Relaxed point defects in Zn2SnO4 (Imma)

Each is one defect in a periodic cell, named by the atoms that it adds and removes. Nearby atoms may have rearranged, and its site needn't be the most stable one. Unless it was free, the lattice is the bulk crystal's, which may come from another functional.

O in place of one Sn atom (O49Sn11Zn24, charge +1, atomic moments summing to 0.8 μB), loosely relaxed in r2SCAN:
84
Lattice="5.9956 0 -8.6742 5.9956 0 8.6742 2.9978 -9.3523 4.3371" pbc="T T T"
O 5.697 -0.201 -6.775
Zn 5.973 -1.823 -5.426
Sn 8.955 -0.005 -4.374
O 7.61 -4.694 -4.342
O 4.379 -1.557 -4.324
O 7.589 -1.592 -4.339
Zn 5.993 -4.665 -3.155
Zn 7.364 -7.714 -2.309
O 9.011 -6.441 -2.297
O 9.02 -2.998 -2.272
O 3.059 -0.058 -2.289
O 9.001 -0.123 -2.323
Zn 4.502 -1.556 -2.164
Zn 7.51 -1.557 -2.167
O 6.015 -2.991 -2.056
O 6.016 -0.103 -2.061
O 5.942 -6.284 -2.034
Zn 9.009 -4.723 -1.242
O 7.399 -7.79 -0.07
O 10.545 -7.815 -0.094
Sn 5.989 -9.326 0.013
Sn 6.012 -6.211 -0.003
Sn 11.949 -6.249 -0.043
O 4.609 -4.655 0.022
O 7.422 -4.665 -0.009
O 10.61 -4.628 -0.02
Sn 6.012 -3.117 -0.006
O 1.569 -1.775 -0.033
O 4.632 -1.549 -0.014
O 7.411 -1.54 -0.011
O 10.654 -1.486 0.253
O 11.595 -0.423 0.572
Zn 8.969 -7.791 1.189
Zn 3.009 -1.59 1.212
Zn 8.851 -1.523 1.337
O 6.025 -6.109 2.031
O 11.954 -6.141 1.993
O 12.008 -3.315 2.029
O 6.027 -3.202 2.04
Zn 10.469 -4.679 2.133
O 2.981 -6.142 2.244
Zn 4.514 -4.678 2.184
Zn 7.487 -4.662 2.165
O 8.995 -6.111 2.272
O 3.004 -3.252 2.311
O 8.994 -3.215 2.314
Zn 11.996 -7.803 3.116
Zn 5.999 -1.542 3.129
Zn 5.971 -7.756 3.161
Sn 8.993 -9.326 4.327
O 7.601 -7.775 4.342
O 10.38 -7.785 4.334
Sn 2.978 -6.357 4.285
Sn 9 -6.225 4.329
O 4.381 -4.71 4.322
O 7.581 -4.669 4.326
O 10.377 -4.649 4.308
O 4.378 -1.552 4.328
O 4.462 -7.716 4.351
O 13.415 -7.628 4.381
Sn 3.012 -3.166 4.353
Sn 8.947 -3.102 4.373
O 7.588 -1.522 4.359
Zn 5.97 -4.642 5.531
Zn 4.574 -7.766 6.32
O 8.968 -9.24 6.375
O 8.989 -6.316 6.371
O 9.01 -2.994 6.393
O 5.993 -0.1 6.423
Zn 7.491 -7.773 6.484
Zn 10.443 -7.758 6.522
Zn 4.535 -1.521 6.463
O 5.919 -9.25 6.594
O 11.94 -9.201 6.646
O 6.008 -6.308 6.604
O 5.949 -2.944 6.637
Zn 7.569 -1.413 6.714
Zn 9.014 -4.661 7.466
O 7.356 -7.805 8.614
O 10.596 -7.76 8.665
O 7.413 -4.754 8.671
Sn 6.121 -3.141 8.65
Zn 8.954 -7.733 9.804
Zn 7.512 -4.727 10.842

Zn in place of one O atom (O47Sn12Zn25, charge +2), loosely relaxed in r2SCAN:
84
Lattice="5.9956 0 -8.6742 5.9956 0 8.6742 2.9978 -9.3523 4.3371" pbc="T T T"
Sn 5.991 -0.03 -8.555
Zn 5.987 -1.745 -5.483
O 7.582 -1.586 -4.351
Sn 3.027 -0.021 -4.357
Sn 8.968 -0.028 -4.362
O 7.591 -4.698 -4.344
O 4.406 -1.575 -4.339
Zn 5.973 -4.596 -3.146
Zn 6.939 -7.69 -2.7
O 8.976 -6.472 -2.344
O 9 -3.041 -2.305
O 3.037 -0.116 -2.326
O 8.955 -0.129 -2.332
Zn 10.492 -1.539 -2.164
Zn 4.492 -1.575 -2.133
Zn 7.504 -1.59 -2.145
O 5.887 -6.261 -2.045
O 5.998 -2.996 -2.032
O 6.001 -0.121 -1.998
Zn 8.989 -8.306 -1.4
Zn 8.981 -4.719 -1.258
O 7.498 -7.842 -0.06
O 10.49 -7.849 -0.068
Sn 6.032 -6.236 -0.014
Sn 11.951 -6.244 -0.018
O 4.617 -4.688 0.014
O 7.412 -4.696 -0.014
O 10.569 -4.697 -0.028
Sn 6.007 -3.13 0.007
O 1.4 -1.571 0.034
O 4.604 -1.574 0.011
O 7.398 -1.572 0.004
O 10.584 -1.572 0.024
Sn 5.998 -0.023 0.039
Zn 3.019 -1.63 1.214
Zn 8.976 -1.626 1.214
Zn 8.991 -7.795 1.392
O 6.043 -6.149 2.009
O 11.942 -6.146 2.006
O 11.983 -3.261 2.018
O 6.004 -3.249 2.045
Zn 4.506 -4.691 2.145
O 3.001 -6.129 2.248
Zn 7.499 -4.677 2.184
Zn 10.472 -4.682 2.169
O 8.992 -6.132 2.345
O 2.996 -3.254 2.309
O 8.992 -3.241 2.317
Zn 6.096 -7.809 3.028
Zn 11.889 -7.816 3.023
Zn 6.004 -1.61 3.144
O 4.41 -7.784 4.185
O 13.571 -7.784 4.181
Sn 2.993 -6.234 4.27
O 4.403 -4.711 4.337
O 7.595 -4.682 4.336
O 10.386 -4.67 4.336
Sn 3.014 -3.139 4.339
O 4.386 -1.561 4.337
O 7.607 -1.549 4.346
O 7.591 -7.803 4.396
O 10.398 -7.803 4.391
Sn 8.997 -6.23 4.382
Sn 8.977 -3.128 4.358
Zn 6.017 -4.589 5.529
Zn 5.054 -7.701 5.974
O 8.997 -9.283 6.417
O 8.996 -6.321 6.416
O 8.984 -3.002 6.393
Zn 7.493 -1.523 6.525
O 6.014 -9.269 6.605
O 11.976 -9.264 6.607
Zn 7.626 -7.799 6.624
Zn 10.365 -7.802 6.625
O 6.097 -6.262 6.624
O 5.992 -2.977 6.628
O 5.992 -0.111 6.72
Zn 9 -4.648 7.489
O 7.351 -7.811 8.681
O 10.638 -7.808 8.68
O 7.371 -4.691 8.675
Sn 5.984 -3.134 8.652
Zn 8.999 -7.84 9.937
Zn 7.498 -4.7 10.803

Zn in place of one O atom (O47Sn12Zn25, charge +4), loosely relaxed in r2SCAN:
84
Lattice="5.9956 0 -8.6742 5.9956 0 8.6742 2.9978 -9.3523 4.3371" pbc="T T T"
Zn 5.969 -2.688 -5.028
O 7.552 -4.644 -4.371
O 7.504 -1.577 -4.349
O 4.511 -1.499 -4.331
Zn 6.033 -0.195 -4.169
Zn 5.997 -4.654 -3.032
O 9.02 -3.061 -2.358
O 9.007 -0.149 -2.366
Zn 7.372 -7.673 -2.274
O 8.973 -6.458 -2.341
O 2.989 -0.095 -2.327
O 6.006 -2.929 -2.057
Zn 4.403 -1.565 -2.053
Zn 7.614 -1.615 -2.067
O 6.004 -0.005 -2.138
O 5.973 -6.302 -2.032
Zn 8.974 -4.71 -1.256
O 10.448 -7.936 -0.088
O 10.575 -4.686 -0.073
O 7.499 -7.854 -0.042
Sn 6.005 -6.194 -0.002
O 7.404 -4.659 -0.019
O 4.608 -4.639 -0.008
Sn 6.004 -3.085 -0.001
O 1.351 -1.494 -0.002
O 4.609 -1.506 -0.012
O 7.402 -1.506 -0.022
O 10.629 -1.499 -0.001
Zn 2.98 -1.561 1.198
Zn 9.01 -1.515 1.211
Zn 8.971 -7.485 1.354
O 12.01 -3.394 1.946
O 11.94 -6.209 1.951
O 6.02 -6.134 2.019
Zn 10.446 -4.667 2.049
O 5.985 -3.198 2.029
Zn 4.499 -4.674 2.128
Zn 7.448 -4.591 2.197
O 2.994 -6.161 2.263
O 2.975 -3.23 2.263
O 9.018 -3.149 2.295
O 8.976 -5.95 2.364
Zn 11.953 -7.831 3.048
Zn 6.03 -7.784 3.094
Zn 6.005 -1.521 3.056
Sn 9.004 -9.299 4.298
O 4.355 -7.844 4.333
O 13.592 -7.847 4.329
O 7.621 -7.743 4.311
O 10.405 -7.747 4.312
Sn 2.966 -6.231 4.288
O 4.391 -4.725 4.298
O 7.598 -4.643 4.336
O 10.467 -4.533 4.319
Sn 3.04 -3.15 4.285
Sn 8.949 -3.091 4.317
O 4.378 -1.571 4.262
O 7.616 -1.516 4.284
Sn 3.046 -0.005 4.275
Sn 9.033 -6.162 4.379
Zn 5.997 -4.649 5.52
O 9.002 -9.206 6.346
O 8.981 -2.984 6.348
Zn 7.515 -7.769 6.45
Zn 4.603 -7.686 6.376
O 9.019 -6.298 6.382
Zn 4.508 -1.609 6.399
Zn 7.488 -1.573 6.421
O 5.986 -0.11 6.411
Zn 10.473 -7.771 6.494
O 5.88 -9.229 6.587
O 12.108 -9.199 6.621
O 6.01 -6.317 6.587
O 5.995 -2.982 6.59
Zn 9.001 -4.644 7.453
O 7.362 -7.781 8.577
O 10.616 -7.75 8.616
Sn 5.984 -6.22 8.61
O 7.38 -4.67 8.615
Sn 5.993 -3.109 8.619
Sn 11.954 -9.309 8.655
Zn 8.98 -7.745 9.757
Zn 7.547 -4.761 10.707
Sn 8.981 -9.335 12.724

Zn in place of one O atom (O47Sn12Zn25, charge -2), loosely relaxed in r2SCAN:
84
Lattice="5.9956 0 -8.6742 5.9956 0 8.6742 2.9978 -9.3523 4.3371" pbc="T T T"
O 5.664 -0.042 -6.501
Zn 5.984 -1.702 -5.563
O 7.686 -4.701 -4.374
O 7.58 -1.573 -4.369
Sn 3.065 -0.025 -4.372
O 4.428 -1.606 -4.304
Zn 6.101 -4.674 -3.166
Zn 7.053 -7.799 -2.685
O 8.977 -0.115 -2.373
O 9.021 -2.961 -2.328
O 3.061 -0.129 -2.343
O 8.662 -6.239 -2.159
Zn 7.525 -1.569 -2.182
O 5.878 -6.327 -2.062
Zn 4.514 -1.603 -2.147
O 6.046 -3.036 -2.047
O 6.018 -0.162 -2.006
Zn 9.192 -7.82 -1.263
Zn 8.981 -4.57 -1.231
O 1.528 -1.821 -0.089
O 7.482 -7.808 0.047
Sn 6.063 -6.235 -0.033
O 4.64 -4.677 -0.005
O 7.428 -4.659 0.032
O 10.58 -4.69 -0.036
Sn 6.035 -3.126 0.001
O 4.653 -1.576 -0.009
O 7.456 -1.577 -0.004
O 10.684 -1.56 -0.039
Sn 0.231 -0.001 0.03
Sn 6.063 -0.024 0.045
O 10.539 -7.809 0.101
Zn 3.025 -1.601 1.165
Zn 9.103 -1.583 1.171
Zn 8.975 -7.808 1.468
O 11.973 -6.151 1.965
O 6.057 -6.137 1.996
O 12.016 -3.306 2.006
O 6.035 -3.221 2.035
Zn 4.51 -4.681 2.144
O 3.035 -6.117 2.196
Zn 7.509 -4.663 2.194
Zn 10.518 -4.693 2.151
O 9.016 -6.102 2.33
O 2.994 -3.229 2.253
O 9.042 -3.225 2.287
Zn 6.096 -7.81 3.013
Zn 12.009 -7.809 3.024
Zn 6.019 -1.604 3.158
O 13.591 -7.808 4.168
O 4.525 -4.439 4.245
O 7.646 -4.688 4.327
O 10.455 -4.683 4.331
Sn 3.019 -3.101 4.295
Sn 9.029 -3.141 4.336
O 7.64 -1.584 4.332
O 4.384 -1.515 4.29
Sn 2.969 -0.01 4.26
O 7.671 -7.805 4.356
O 10.459 -7.806 4.364
Sn 3.225 -6.265 4.364
Sn 9.062 -6.234 4.381
Zn 5.194 -7.804 5.243
Zn 6.017 -4.665 5.503
O 8.977 -9.28 6.428
O 8.978 -6.332 6.427
O 9.032 -3.042 6.371
Zn 7.511 -1.581 6.485
Zn 4.534 -1.506 6.487
O 6.036 -0.148 6.534
O 11.877 -9.278 6.611
O 5.972 -9.236 6.555
Zn 7.558 -7.804 6.564
Zn 10.375 -7.807 6.634
O 5.973 -6.382 6.554
O 5.995 -3.035 6.587
Zn 9.015 -4.657 7.493
O 7.37 -7.809 8.631
Sn 5.966 -6.255 8.599
O 7.379 -4.747 8.625
Sn 6.016 -3.158 8.627
O 10.657 -7.806 8.682
Zn 8.993 -7.81 9.902
Zn 7.528 -4.757 10.826

Zn in place of one O atom (O47Sn12Zn25, charge +3, atomic moments summing to 0.6 μB), loosely relaxed in r2SCAN:
84
Lattice="5.9956 0 -8.6742 5.9956 0 8.6742 2.9978 -9.3523 4.3371" pbc="T T T"
Zn 5.997 -1.977 -5.308
Sn 8.969 -0.02 -4.357
O 7.587 -4.69 -4.347
O 4.412 -1.584 -4.313
O 7.592 -1.586 -4.327
Sn 3.026 -0.032 -4.347
Zn 5.976 -4.618 -3.126
Zn 6.947 -7.73 -2.716
O 8.981 -6.425 -2.356
O 9.01 -3.03 -2.316
O 3.021 -0.123 -2.316
O 8.972 -0.133 -2.329
Zn 4.479 -1.588 -2.113
Zn 7.512 -1.591 -2.13
O 5.917 -6.288 -2.048
O 6.004 -3.001 -2.032
O 5.997 -0.147 -1.977
Zn 8.992 -8.023 -1.235
Zn 8.988 -4.66 -1.239
O 7.482 -7.833 0.009
O 10.502 -7.827 0.005
Sn 6.028 -6.225 -0.011
Sn 11.959 -6.221 -0.023
O 4.616 -4.69 0.006
O 7.421 -4.699 -0.013
O 10.57 -4.68 -0.022
Sn 6.01 -3.137 0.007
Sn 11.978 -3.117 -0.009
O 4.6 -1.582 0.023
O 7.403 -1.577 0.014
O 1.371 -1.52 0.041
O 10.606 -1.52 0.032
Sn 5.996 -0.031 0.058
Zn 3.011 -1.629 1.213
Zn 8.979 -1.632 1.22
Zn 8.986 -7.812 1.48
O 6.033 -6.151 2.015
O 11.953 -6.152 2.004
O 6.005 -3.253 2.044
O 11.982 -3.286 2.021
Zn 4.509 -4.683 2.135
O 3.002 -6.13 2.239
Zn 7.494 -4.679 2.187
Zn 10.467 -4.706 2.164
O 2.986 -3.256 2.298
O 9.004 -3.248 2.314
O 8.987 -6.129 2.362
Zn 6.11 -7.809 3.023
Zn 11.859 -7.816 3.01
Zn 6.006 -1.616 3.133
O 4.379 -7.799 4.175
O 13.587 -7.796 4.168
Sn 2.991 -6.21 4.259
O 4.407 -4.71 4.33
O 7.591 -4.684 4.343
O 10.393 -4.67 4.341
Sn 3.022 -3.143 4.325
O 4.379 -1.561 4.312
O 7.612 -1.558 4.328
O 7.586 -7.808 4.401
O 10.398 -7.807 4.397
Sn 8.994 -6.23 4.398
Sn 8.974 -3.134 4.353
Zn 6.014 -4.599 5.538
Zn 5.044 -7.723 5.952
O 8.995 -9.278 6.429
O 8.994 -6.323 6.426
O 8.98 -3.011 6.39
Zn 4.495 -1.572 6.452
Zn 7.501 -1.571 6.47
O 5.995 -0.122 6.547
O 5.964 -9.278 6.612
O 12.021 -9.283 6.62
Zn 7.616 -7.799 6.614
Zn 10.372 -7.8 6.619
O 6.066 -6.276 6.619
O 5.989 -2.976 6.638
Zn 9.001 -4.648 7.489
Sn 5.988 -0.003 8.55
O 7.343 -7.799 8.657
O 10.652 -7.808 8.661
O 7.371 -4.671 8.67
Zn 9.001 -7.788 9.85
Zn 7.504 -4.709 10.79

Zn in place of one O atom (O47Sn12Zn25, charge -1, atomic moments summing to 0.8 μB), loosely relaxed in r2SCAN:
84
Lattice="5.9956 0 -8.6742 5.9956 0 8.6742 2.9978 -9.3523 4.3371" pbc="T T T"
O 5.736 -0.034 -6.56
Zn 5.988 -1.697 -5.565
O 7.662 -4.718 -4.375
O 7.589 -1.582 -4.38
Sn 3.066 -0.025 -4.365
O 4.436 -1.594 -4.313
Zn 6.073 -4.664 -3.156
Zn 7.028 -7.804 -2.674
O 8.985 -0.118 -2.382
O 9.022 -2.968 -2.335
O 3.063 -0.122 -2.335
O 8.732 -6.236 -2.222
Zn 7.523 -1.571 -2.187
O 5.897 -6.323 -2.055
Zn 4.52 -1.599 -2.149
O 6.044 -3.033 -2.044
O 6.022 -0.159 -2.006
Zn 9.192 -7.813 -1.266
Zn 8.986 -4.57 -1.232
O 7.495 -7.808 0.02
Sn 6.064 -6.237 -0.026
O 4.64 -4.686 0.003
O 7.434 -4.668 0.022
O 10.587 -4.682 -0.046
Sn 6.033 -3.132 0.004
O 1.469 -1.697 -0.05
O 4.649 -1.581 -0.007
O 7.447 -1.584 -0.007
O 10.663 -1.545 -0.04
Sn 6.062 -0.024 0.045
O 10.545 -7.807 0.088
Zn 3.034 -1.618 1.171
Zn 9.072 -1.596 1.175
Zn 8.982 -7.808 1.464
O 6.061 -6.141 2.003
O 11.982 -6.148 1.955
O 12.019 -3.296 2.002
O 6.03 -3.236 2.046
Zn 4.522 -4.694 2.147
Zn 10.521 -4.692 2.147
O 3.046 -6.139 2.241
Zn 7.52 -4.665 2.188
O 9.021 -6.105 2.331
O 3.006 -3.25 2.255
O 9.042 -3.228 2.291
Zn 6.112 -7.808 3.019
Zn 11.969 -7.808 3.005
Zn 6.022 -1.608 3.156
O 13.561 -7.807 4.173
O 7.648 -4.682 4.33
O 10.445 -4.677 4.331
O 4.469 -4.567 4.289
Sn 3.013 -3.129 4.297
Sn 9.03 -3.129 4.34
O 7.636 -1.575 4.339
O 4.382 -1.544 4.291
Sn 2.972 -0.013 4.251
Sn 3.144 -9.33 4.355
O 7.67 -7.807 4.364
O 10.46 -7.808 4.371
Sn 3.144 -6.284 4.354
Sn 9.061 -6.238 4.382
Zn 5.236 -7.808 5.277
Zn 6.034 -4.647 5.51
O 8.988 -9.287 6.43
O 8.988 -6.328 6.428
O 9.027 -3.027 6.381
O 5.977 -9.241 6.537
O 5.976 -6.376 6.537
Zn 7.52 -1.57 6.484
Zn 4.529 -1.512 6.482
O 11.895 -9.289 6.617
Zn 7.584 -7.807 6.571
Zn 10.378 -7.807 6.632
O 6.005 -3.015 6.592
O 6.043 -0.127 6.577
Zn 9.023 -4.655 7.489
O 7.376 -7.808 8.626
Sn 5.971 -6.248 8.588
O 7.384 -4.72 8.627
Sn 6.011 -3.138 8.632
O 10.66 -7.807 8.682
Zn 9.002 -7.809 9.888
Zn 7.524 -4.753 10.821

Zn in place of one Sn atom (O48Sn11Zn25, charge -2), loosely relaxed in r2SCAN:
84
Lattice="5.9956 0 -8.6742 5.9956 0 8.6742 2.9978 -9.3523 4.3371" pbc="T T T"
Zn 5.998 -1.518 -5.599
O 7.604 -4.674 -4.353
O 4.392 -1.566 -4.326
O 7.598 -1.566 -4.328
Zn 6.019 -4.69 -3.134
O 8.992 -9.243 -2.278
Zn 7.52 -7.868 -2.254
O 8.992 -6.321 -2.298
O 8.991 -3.003 -2.298
O 3.026 -0.089 -2.306
O 8.961 -0.087 -2.305
Zn 4.489 -1.561 -2.17
Zn 7.498 -1.56 -2.175
Zn 10.513 -1.485 -2.09
O 5.992 -6.344 -2.048
O 5.995 -3.022 -2.042
O 5.993 -0.107 -2.042
Zn 9.014 -4.675 -1.237
O 7.393 -7.796 -0.014
O 10.588 -7.795 -0.012
Sn 6.008 -6.235 -0.02
Sn 11.974 -6.226 -0.012
O 4.597 -4.675 -0.002
O 7.398 -4.67 0.002
O 10.59 -4.671 0.013
Sn 5.995 -3.122 -0.002
Sn 11.991 -3.053 0.008
O 1.442 -1.613 -0.021
O 4.607 -1.559 -0.012
O 7.387 -1.558 -0.006
O 10.55 -1.614 -0.021
Zn 8.992 -7.8 1.203
Zn 2.953 -1.564 1.196
Zn 9.045 -1.564 1.195
O 6.009 -6.125 2.02
O 11.975 -6.129 2.03
O 5.996 -3.217 2.037
O 11.99 -3.23 2.06
Zn 4.494 -4.689 2.173
Zn 7.493 -4.676 2.166
Zn 10.493 -4.662 2.159
O 2.997 -6.121 2.272
O 8.991 -6.135 2.295
O 3.011 -3.222 2.301
O 8.978 -3.227 2.313
Zn 5.939 -7.789 3.136
Zn 12.034 -7.787 3.136
Zn 5.991 -1.553 3.131
Sn 8.991 -9.348 4.335
O 7.594 -7.793 4.339
O 10.383 -7.793 4.344
Sn 2.995 -6.298 4.323
Sn 8.991 -6.239 4.334
O 4.398 -4.682 4.319
O 7.592 -4.683 4.33
O 10.385 -4.678 4.335
Sn 3.013 -3.128 4.343
O 4.395 -1.557 4.344
O 7.589 -1.557 4.347
Sn 8.992 -0.004 4.335
O 4.434 -7.739 4.353
O 13.545 -7.739 4.353
Sn 8.977 -3.111 4.352
Zn 5.975 -4.676 5.568
O 8.993 -9.247 6.374
Zn 4.472 -7.866 6.423
O 8.992 -6.33 6.375
O 8.995 -3.01 6.381
Zn 7.487 -7.792 6.505
Zn 10.495 -7.793 6.503
O 6.025 -9.264 6.636
O 11.96 -9.265 6.638
O 5.995 -6.349 6.629
O 5.995 -3.031 6.629
Zn 7.464 -1.484 6.585
O 5.993 -0.108 6.61
Zn 8.966 -4.663 7.467
Sn 5.994 -9.351 8.67
O 7.39 -7.786 8.661
O 10.598 -7.787 8.658
O 7.38 -4.678 8.685
Zn 5.994 0 8.672
Zn 8.99 -7.834 9.931
Zn 7.493 -4.675 10.84

Zn in place of one Sn atom (O48Sn11Zn25, charge -1, atomic moments summing to 0.9 μB), loosely relaxed in r2SCAN:
84
Lattice="5.9956 0 -8.6742 5.9956 0 8.6742 2.9978 -9.3523 4.3371" pbc="T T T"
Zn 5.998 -1.537 -5.589
O 7.605 -4.683 -4.347
O 4.397 -1.56 -4.332
O 7.597 -1.563 -4.335
Zn 6.007 -4.687 -3.131
O 9.001 -9.261 -2.327
O 8.996 -6.345 -2.296
O 8.997 -3.005 -2.292
O 3.014 -0.093 -2.305
O 8.973 -0.094 -2.306
Zn 7.502 -7.849 -2.249
Zn 4.495 -1.558 -2.171
Zn 7.493 -1.558 -2.176
O 5.992 -6.35 -2.052
Zn 10.493 -1.512 -2.104
O 5.998 -3.018 -2.045
O 5.994 -0.104 -2.044
Zn 9.008 -4.685 -1.231
O 7.4 -7.802 -0.034
O 10.578 -7.799 -0.027
Sn 6.006 -6.236 -0.017
Sn 11.976 -6.23 -0.014
O 4.599 -4.677 -0.001
O 7.399 -4.675 0
O 10.595 -4.664 0.007
Sn 5.998 -3.121 -0.004
Sn 11.992 -3.05 0.009
O 1.424 -1.577 -0.016
O 4.607 -1.56 -0.013
O 7.389 -1.557 -0.01
O 10.571 -1.573 -0.014
Zn 8.987 -7.794 1.209
Zn 2.964 -1.562 1.193
Zn 9.034 -1.56 1.193
O 6.006 -6.133 2.023
O 11.975 -6.131 2.028
O 5.997 -3.22 2.037
O 11.992 -3.228 2.056
Zn 4.498 -4.687 2.171
Zn 7.493 -4.675 2.165
Zn 10.489 -4.663 2.161
O 2.995 -6.123 2.275
O 8.99 -6.13 2.296
O 3.011 -3.22 2.303
O 8.98 -3.219 2.311
Zn 5.948 -7.793 3.14
Zn 12.024 -7.79 3.137
Zn 5.995 -1.558 3.126
Sn 8.992 -9.347 4.335
O 4.411 -7.78 4.346
O 7.59 -7.795 4.342
O 10.386 -7.793 4.345
O 13.564 -7.775 4.347
Sn 2.994 -6.3 4.322
Sn 8.988 -6.242 4.337
O 4.393 -4.69 4.325
O 7.593 -4.678 4.332
O 10.381 -4.675 4.335
Sn 3.01 -3.128 4.345
Sn 8.992 -0.005 4.335
Sn 8.979 -3.107 4.351
O 4.403 -1.553 4.359
O 7.581 -1.551 4.366
Zn 5.981 -4.668 5.562
O 8.992 -9.249 6.377
Zn 4.492 -7.841 6.436
O 8.989 -6.334 6.378
O 8.994 -3.004 6.385
Zn 7.493 -7.794 6.507
Zn 10.491 -7.795 6.504
O 6.013 -9.258 6.636
O 11.972 -9.26 6.637
O 5.989 -6.347 6.622
O 5.99 -3.007 6.627
Zn 7.484 -1.504 6.58
O 5.984 -0.092 6.658
Zn 8.977 -4.666 7.464
Sn 5.994 -9.348 8.671
O 7.393 -7.788 8.666
O 10.595 -7.792 8.664
O 7.377 -4.671 8.679
Zn 5.994 -0.001 8.671
Zn 8.992 -7.815 9.921
Zn 7.493 -4.675 10.841

Sn in place of one O atom (O47Sn13Zn24, charge +2), loosely relaxed in r2SCAN:
84
Lattice="5.9956 0 -8.6742 5.9956 0 8.6742 2.9978 -9.3523 4.3371" pbc="T T T"
Zn 5.991 -1.81 -5.338
Sn 8.965 -0.039 -4.35
Sn 8.982 -9.34 -4.327
O 7.605 -4.691 -4.303
O 4.367 -1.619 -4.268
O 7.622 -1.627 -4.279
Sn 3.024 -0.03 -4.343
Zn 5.986 -4.588 -3.125
O 8.997 -6.535 -2.285
O 9.015 -3.058 -2.284
O 3.051 -0.124 -2.321
O 8.947 -0.136 -2.327
Zn 10.493 -1.566 -2.161
O 5.88 -6.285 -2.069
Zn 4.486 -1.585 -2.104
Zn 7.522 -1.605 -2.119
O 6.001 -2.987 -2.012
O 6.006 -0.113 -1.96
Sn 8.98 -8.484 -1.442
Zn 9 -4.731 -1.259
O 7.463 -7.79 0.006
O 10.526 -7.796 0.008
Sn 6.054 -6.212 -0.049
Sn 11.939 -6.218 -0.044
O 4.624 -4.682 0.006
O 7.427 -4.674 -0.031
O 10.565 -4.68 -0.027
Sn 6.008 -3.126 0.024
Sn 11.979 -3.112 -0.008
O 1.426 -1.616 -0.017
O 4.611 -1.564 0.039
O 7.394 -1.563 0.03
O 10.549 -1.617 -0.03
Sn 6.003 -0.017 0.069
Zn 2.986 -1.675 1.198
Zn 9.002 -1.676 1.198
Zn 8.995 -7.794 1.435
O 6.072 -6.095 1.97
O 11.921 -6.085 1.976
O 6.002 -3.244 2.058
O 11.985 -3.23 2.051
Zn 4.507 -4.703 2.156
Zn 7.506 -4.672 2.189
Zn 10.472 -4.66 2.172
O 2.996 -6.083 2.252
O 3.005 -3.26 2.327
O 8.986 -3.258 2.338
O 9 -6.141 2.384
Zn 6.163 -7.77 2.902
Zn 11.841 -7.773 2.877
Zn 5.995 -1.625 3.164
O 4.504 -7.642 4.013
O 13.478 -7.641 4.013
Sn 2.992 -6.245 4.302
O 4.39 -1.556 4.34
O 7.602 -1.55 4.343
O 7.58 -7.799 4.429
O 10.434 -7.8 4.429
Sn 9.006 -6.224 4.416
O 4.402 -4.715 4.364
O 7.589 -4.698 4.355
O 10.389 -4.673 4.359
Sn 3.037 -3.153 4.359
Sn 8.958 -3.142 4.384
Zn 6.005 -4.599 5.549
Zn 5.419 -7.765 5.62
Zn 12.491 -7.77 5.581
O 9 -9.27 6.45
O 8.978 -3.01 6.414
O 8.987 -6.295 6.45
Zn 7.494 -1.545 6.53
O 5.959 -9.307 6.614
O 12.045 -9.313 6.622
O 6.104 -6.293 6.609
O 5.997 -2.996 6.627
O 5.992 -0.125 6.641
Zn 7.674 -7.785 6.731
Zn 10.286 -7.772 6.761
Zn 8.981 -4.614 7.536
O 7.343 -7.809 8.708
O 10.647 -7.801 8.714
O 7.358 -4.685 8.687
Zn 8.988 -7.795 9.986
Zn 7.492 -4.69 10.825

Sn in place of one O atom (O47Sn13Zn24, charge +4), loosely relaxed in r2SCAN:
84
Lattice="5.9956 0 -8.6742 5.9956 0 8.6742 2.9978 -9.3523 4.3371" pbc="T T T"
Sn 5.989 -0.925 -5.903
Zn 6.018 -3.237 -4.572
Sn 8.965 -6.179 -4.356
O 4.542 -1.592 -4.422
O 7.465 -1.569 -4.435
O 7.529 -4.578 -4.337
Zn 5.842 -4.807 -2.782
O 8.975 -2.963 -2.351
O 8.974 -6.369 -2.32
O 3.005 -0.101 -2.312
O 8.986 -0.055 -2.34
Zn 7.436 -7.7 -2.215
O 5.99 -3.002 -2.101
Zn 4.477 -1.52 -2.122
Zn 7.523 -1.508 -2.133
O 6.003 -0.106 -2.05
O 5.954 -6.442 -1.97
Zn 8.976 -4.63 -1.25
O 10.574 -7.734 -0.056
Sn 6.006 -9.324 0.001
O 7.434 -7.807 -0.028
O 4.615 -4.672 -0.02
O 7.387 -4.677 -0.029
O 10.594 -4.586 -0.017
Sn 6 -3.107 0
O 7.392 -1.552 -0.027
O 1.362 -1.454 0.012
O 4.614 -1.547 -0.019
O 10.616 -1.46 0
Sn 6.005 -6.251 0.064
Zn 8.999 -7.784 1.232
Zn 8.96 -1.558 1.19
Zn 3.035 -1.531 1.182
O 11.993 -6.005 2.013
Zn 1.615 -4.7 2.033
Zn 10.378 -4.716 2.035
O 6 -3.21 2.04
O 5.996 -6.128 2.077
O 11.99 -2.948 2.098
Zn 4.525 -4.656 2.162
Zn 7.475 -4.662 2.166
O 3.011 -6.131 2.293
O 8.98 -6.129 2.308
O 2.985 -3.208 2.265
O 9.016 -3.224 2.267
Zn 6.025 -7.793 3.131
Zn 11.946 -7.722 3.073
Zn 5.995 -1.533 3.083
Sn 9.003 -9.325 4.328
O 10.41 -7.764 4.347
O 13.589 -7.776 4.347
Sn 8.998 -6.226 4.337
O 4.384 -4.662 4.327
O 7.615 -4.663 4.306
O 10.469 -4.583 4.331
Sn 3.057 -3.08 4.292
Sn 8.945 -3.099 4.297
O 4.358 -1.493 4.284
O 7.628 -1.522 4.285
O 4.359 -7.788 4.363
O 7.592 -7.781 4.366
Zn 6.024 -4.604 5.518
O 9.012 -2.968 6.327
O 8.991 -9.219 6.369
Zn 4.617 -7.601 6.415
O 9.027 -6.274 6.361
Zn 7.504 -1.556 6.432
Zn 4.483 -1.544 6.429
O 5.988 -0.087 6.45
Zn 10.446 -7.811 6.533
Zn 7.52 -7.741 6.492
O 12.154 -9.277 6.637
O 5.853 -9.217 6.616
O 6.044 -6.243 6.609
O 5.994 -2.943 6.603
Zn 8.994 -4.621 7.443
O 10.607 -7.797 8.647
O 7.379 -7.724 8.609
Sn 5.993 -6.165 8.639
Sn 5.99 -3.04 8.639
Sn 5.992 -9.278 8.651
O 7.38 -4.576 8.677
Zn 8.992 -7.733 9.786
Sn 8.981 -9.273 12.756
